Relaxed structures: R-3m SrCN2(01-12) on I-42d CuGaSe2(110)

2 cells of SrCN2(01-12) on 1 of CuGaSe2(110), with [2-201] along [1-11]; the film is strained by +0.1% and −0.2% in the plane and +0.6% along its normal. The learned potential PET-MAD placed the film on the substrate, for up to three pairs of terminations. DFT then relaxed up to 6 Å on each side of the interface, with the rest of the substrate held and the rest of the film rigid, and the same atoms of each slab alone.

The interface (12 C, 12 Cu, 12 Ga, 24 N, 24 Se and 12 Sr atoms), relaxed in r2SCAN+rVV10:
96
Lattice="6.7912 0 0 -2.1829 6.4309 0 0 0 53.76" pbc="T T F"
Se 3.39 2.473 6.542
Se -1.146 5.7 6.884
Ga 3.076 0.388 7.463
Cu 5.298 3.41 7.488
Cu 2.5 3.028 8.684
Ga 6.724 0.004 8.882
Se 0.098 2.423 8.897
Se 2.306 5.522 8.892
Se 3.437 2.401 10.828
Cu 1.205 6.423 10.838
Ga -1.067 3.226 10.852
Se -1.071 5.647 10.872
Cu 0 0 12.831
Se 0.021 2.399 12.846
Ga 2.304 3.215 12.831
Se 2.343 5.639 12.816
Ga 3.396 0 14.809
Se 3.435 2.424 14.824
Cu -1.091 3.215 14.809
Se -1.07 5.615 14.793
Ga 0 0 16.787
Se 0.039 2.424 16.771
Cu 2.304 3.215 16.787
Se 2.326 5.615 16.802
Se 3.417 2.399 18.749
Cu 3.396 0 18.765
Ga -1.091 3.215 18.765
Se -1.052 5.639 18.78
Cu 0 0 20.742
Ga 2.304 3.215 20.742
Se 2.343 5.639 20.727
Se 0.021 2.399 20.758
Ga 3.396 0 22.72
Se 3.435 2.424 22.736
Cu -1.091 3.215 22.72
Se -1.07 5.615 22.705
Se 0.048 2.412 24.658
Cu 2.315 3.198 24.716
Se 2.339 5.597 24.689
Ga -2.174 6.418 24.716
Ga 5.698 3.209 26.628
Cu 1.251 6.4 26.637
Se 3.425 2.37 26.683
Se -1.012 5.625 26.708
Ga 2.25 3.377 28.531
Se 0.036 2.376 28.579
Se 2.34 5.712 28.622
Cu -2.104 6.318 28.686
N 2.807 2.837 30.441
N -1.626 6.076 30.736
Sr 3.024 0.267 31.083
C 1.957 3.444 31.133
Sr 5.313 3.526 31.074
C 6.435 0.303 31.248
N 5.52 0.962 31.729
N 1.109 4.051 31.746
N 2.795 0.448 33.697
N 5.087 3.67 33.681
C 4.194 4.307 34.244
C 1.9 1.087 34.253
Sr 5.285 1.099 34.272
Sr 0.786 4.312 34.291
N 1.009 1.726 34.813
N 3.302 4.94 34.809
N 5.081 1.307 36.843
N 0.593 4.523 36.843
Sr 0.755 1.856 37.423
C 4.149 1.855 37.424
C -0.338 5.071 37.424
Sr 3.059 5.071 37.423
N 3.218 2.406 38.004
N -1.269 5.621 38.004
N 0.586 2.095 39.981
N 2.89 5.31 39.981
C -0.346 2.643 40.562
Sr 3.051 2.643 40.561
Sr -1.436 5.859 40.561
C 1.958 5.858 40.562
N 5.515 3.193 41.142
N 1.028 6.409 41.142
N 2.822 2.762 43.179
N -1.665 5.977 43.179
Sr 2.997 0.193 43.742
C 6.396 0.189 43.69
C 1.909 3.405 43.69
Sr 5.301 3.408 43.742
N 5.484 0.836 44.197
N 0.997 4.051 44.197
N 2.89 0.271 46.398
N 5.194 3.486 46.398
C 1.932 0.949 46.797
Sr 5.38 0.912 46.756
Sr 0.893 4.128 46.756
C 4.236 4.165 46.797
N 0.986 1.622 47.165
N 3.29 4.838 47.165

The strained slab of R-3m SrCN2(01-12) alone (12 C, 24 N and 12 Sr atoms), relaxed in r2SCAN+rVV10:
48
Lattice="6.7912 0 0 -2.1829 6.4309 0 0 0 30.24" pbc="T T F"
N 2.865 2.834 6.979
N -1.622 6.05 6.979
Sr 2.96 0.332 7.374
C 6.406 0.295 7.352
C 1.919 3.511 7.352
Sr 5.264 3.547 7.374
N 5.449 0.981 7.737
N 0.962 4.196 7.737
N 2.876 0.392 9.929
N 5.18 3.608 9.929
C 1.964 1.042 10.438
Sr 5.365 1.038 10.382
Sr 0.878 4.253 10.382
C 4.268 4.257 10.437
N 1.05 1.692 10.942
N 3.355 4.907 10.942
N 5.137 1.262 12.971
N 0.65 4.478 12.971
Sr 0.811 1.811 13.55
C 4.205 1.81 13.551
C -0.282 5.026 13.551
Sr 3.115 5.026 13.55
N 3.274 2.361 14.131
N -1.213 5.576 14.131
N 0.643 2.05 16.109
N 2.947 5.265 16.109
C -0.289 2.598 16.689
Sr 3.108 2.598 16.689
Sr -1.379 5.814 16.689
C 2.015 5.813 16.689
N 5.571 3.148 17.269
N 1.084 6.364 17.269
N 2.878 2.717 19.307
N -1.609 5.932 19.307
C 6.452 0.144 19.817
C 1.965 3.36 19.817
Sr 3.053 0.148 19.869
Sr 5.357 3.363 19.869
N 5.54 0.791 20.325
N 1.053 4.006 20.325
N 2.946 0.226 22.526
N 5.25 3.441 22.526
C 1.988 0.904 22.924
Sr 5.436 0.867 22.883
Sr 0.949 4.083 22.883
C 4.292 4.12 22.924
N 1.042 1.577 23.292
N 3.346 4.793 23.292
